Relaxed structures from a DFT study of In on Cu's site in Cu (Fm-3m)

They can include metastable forms and reference structures, such as a clean host or a free molecule. Learned potentials proposed many of the starting structures, and made any amorphous part.

A periodic cell (Cu215In), relaxed in r2SCAN:
216
Lattice="0 10.7276 10.7276 10.7276 0 10.7276 10.7276 10.7276 0" pbc="T T T"
In 0 0 0
Cu 1.85 1.85 0
Cu 3.596 3.596 0
Cu 5.364 5.364 0
Cu 7.132 7.132 0
Cu 8.877 8.877 0
Cu 3.593 1.8 1.8
Cu 1.8 3.593 1.8
Cu 5.369 3.58 1.792
Cu 3.58 5.369 1.792
Cu 7.148 5.359 1.792
Cu 5.359 7.148 1.792
Cu 8.927 7.135 1.8
Cu 7.135 8.927 1.8
Cu 1.85 0 1.85
Cu 0 1.85 1.85
Cu 10.728 8.877 1.85
Cu 8.877 10.728 1.85
Cu 3.596 0 3.596
Cu 1.8 1.8 3.593
Cu 5.369 1.792 3.58
Cu 0 3.596 3.596
Cu 3.583 3.583 3.583
Cu 7.152 3.576 3.576
Cu 1.792 5.369 3.58
Cu 5.364 5.364 3.578
Cu 8.936 5.359 3.58
Cu 7.145 7.145 3.583
Cu 10.728 7.132 3.596
Cu 3.576 7.152 3.576
Cu 5.359 8.936 3.58
Cu 8.927 8.927 3.593
Cu 7.132 10.728 3.596
Cu 10.728 10.728 3.581
Cu 5.364 0 5.364
Cu 3.58 1.792 5.369
Cu 7.148 1.792 5.359
Cu 1.792 3.58 5.369
Cu 5.364 3.578 5.364
Cu 8.936 3.58 5.359
Cu 0 5.364 5.364
Cu 3.578 5.364 5.364
Cu 7.149 5.364 5.364
Cu 10.728 5.364 5.364
Cu 1.792 7.148 5.359
Cu 5.364 7.149 5.364
Cu 8.936 7.148 5.369
Cu 3.58 8.936 5.359
Cu 7.148 8.936 5.369
Cu 10.728 8.937 5.364
Cu 5.364 10.728 5.364
Cu 8.937 10.728 5.364
Cu 12.518 10.728 5.364
Cu 10.728 12.518 5.364
Cu 7.132 0 7.132
Cu 5.359 1.792 7.148
Cu 8.927 1.8 7.135
Cu 7.145 3.583 7.145
Cu 10.728 3.596 7.132
Cu 1.792 5.359 7.148
Cu 5.364 5.364 7.149
Cu 8.936 5.369 7.148
Cu 0 7.132 7.132
Cu 3.583 7.145 7.145
Cu 1.8 8.927 7.135
Cu 5.369 8.936 7.148
Cu 3.596 10.728 7.132
Cu 3.576 3.576 7.152
Cu 7.152 7.152 7.152
Cu 10.728 7.152 7.152
Cu 14.303 7.152 7.152
Cu 8.94 8.94 7.152
Cu 12.515 8.94 7.152
Cu 7.152 10.728 7.152
Cu 10.728 10.728 7.15
Cu 14.303 10.728 7.152
Cu 8.94 12.515 7.152
Cu 12.515 12.515 7.152
Cu 7.152 14.303 7.152
Cu 10.728 14.303 7.152
Cu 8.877 0 8.877
Cu 7.135 1.8 8.927
Cu 10.728 1.85 8.877
Cu 5.359 3.58 8.936
Cu 8.927 3.593 8.927
Cu 3.58 5.359 8.936
Cu 7.148 5.369 8.936
Cu 10.728 5.364 8.937
Cu 1.8 7.135 8.927
Cu 5.369 7.148 8.936
Cu 8.94 7.152 8.94
Cu 12.515 7.152 8.94
Cu 0 8.877 8.877
Cu 3.593 8.927 8.927
Cu 7.152 8.94 8.94
Cu 10.728 8.94 8.94
Cu 14.303 8.94 8.94
Cu 1.85 10.728 8.877
Cu 5.364 10.728 8.937
Cu 8.94 10.728 8.94
Cu 12.515 10.728 8.94
Cu 16.091 10.728 8.937
Cu 7.152 12.515 8.94
Cu 10.728 12.515 8.94
Cu 14.303 12.515 8.94
Cu 8.94 14.303 8.94
Cu 12.515 14.303 8.94
Cu 10.728 16.091 8.937
Cu 8.877 1.85 10.728
Cu 7.132 3.596 10.728
Cu 10.728 3.581 10.728
Cu 5.364 5.364 10.728
Cu 8.937 5.364 10.728
Cu 12.518 5.364 10.728
Cu 3.596 7.132 10.728
Cu 7.152 7.152 10.728
Cu 10.728 7.15 10.728
Cu 14.303 7.152 10.728
Cu 1.85 8.877 10.728
Cu 5.364 8.937 10.728
Cu 8.94 8.94 10.728
Cu 12.515 8.94 10.728
Cu 16.091 8.937 10.728
Cu 3.581 10.728 10.728
Cu 7.15 10.728 10.728
Cu 10.728 10.728 10.728
Cu 14.305 10.728 10.728
Cu 17.874 10.728 10.728
Cu 5.364 12.518 10.728
Cu 8.94 12.515 10.728
Cu 12.515 12.515 10.728
Cu 16.091 12.518 10.728
Cu 7.152 14.303 10.728
Cu 10.728 14.305 10.728
Cu 14.303 14.303 10.728
Cu 8.937 16.091 10.728
Cu 12.518 16.091 10.728
Cu 10.728 17.874 10.728
Cu 10.728 5.364 12.518
Cu 8.94 7.152 12.515
Cu 12.515 7.152 12.515
Cu 7.152 8.94 12.515
Cu 10.728 8.94 12.515
Cu 14.303 8.94 12.515
Cu 5.364 10.728 12.518
Cu 8.94 10.728 12.515
Cu 12.515 10.728 12.515
Cu 16.091 10.728 12.518
Cu 7.152 12.515 12.515
Cu 10.728 12.515 12.515
Cu 14.303 12.515 12.515
Cu 17.862 12.528 12.528
Cu 8.94 14.303 12.515
Cu 12.515 14.303 12.515
Cu 16.086 14.307 12.519
Cu 19.655 14.321 12.528
Cu 10.728 16.091 12.518
Cu 14.307 16.086 12.519
Cu 17.876 16.097 12.519
Cu 12.528 17.862 12.528
Cu 16.097 17.876 12.519
Cu 14.321 19.655 12.528
Cu 7.152 7.152 14.303
Cu 10.728 7.152 14.303
Cu 8.94 8.94 14.303
Cu 12.515 8.94 14.303
Cu 7.152 10.728 14.303
Cu 10.728 10.728 14.305
Cu 14.303 10.728 14.303
Cu 8.94 12.515 14.303
Cu 12.515 12.515 14.303
Cu 16.086 12.519 14.307
Cu 19.655 12.528 14.321
Cu 10.728 14.303 14.303
Cu 14.303 14.303 14.303
Cu 17.872 14.31 14.31
Cu 12.519 16.086 14.307
Cu 16.091 16.091 14.306
Cu 19.664 16.097 14.307
Cu 14.31 17.872 14.31
Cu 12.528 19.655 14.321
Cu 16.097 19.664 14.307
Cu 10.728 8.937 16.091
Cu 8.937 10.728 16.091
Cu 12.518 10.728 16.091
Cu 10.728 12.518 16.091
Cu 14.307 12.519 16.086
Cu 17.876 12.519 16.097
Cu 12.519 14.307 16.086
Cu 16.091 14.306 16.091
Cu 19.664 14.307 16.097
Cu 14.306 16.091 16.091
Cu 17.877 16.091 16.091
Cu 12.519 17.876 16.097
Cu 16.091 17.877 16.091
Cu 19.664 17.876 16.086
Cu 14.307 19.664 16.097
Cu 17.876 19.664 16.086
Cu 10.728 10.728 17.874
Cu 12.528 12.528 17.862
Cu 16.097 12.519 17.876
Cu 14.31 14.31 17.872
Cu 12.519 16.097 17.876
Cu 16.091 16.091 17.877
Cu 19.664 16.086 17.876
Cu 17.872 17.872 17.872
Cu 16.086 19.664 17.876
Cu 19.655 19.655 17.862
Cu 14.321 12.528 19.655
Cu 12.528 14.321 19.655
Cu 16.097 14.307 19.664
Cu 14.307 16.097 19.664
Cu 17.876 16.086 19.664
Cu 16.086 17.876 19.664
Cu 19.655 17.862 19.655
Cu 17.862 19.655 19.655
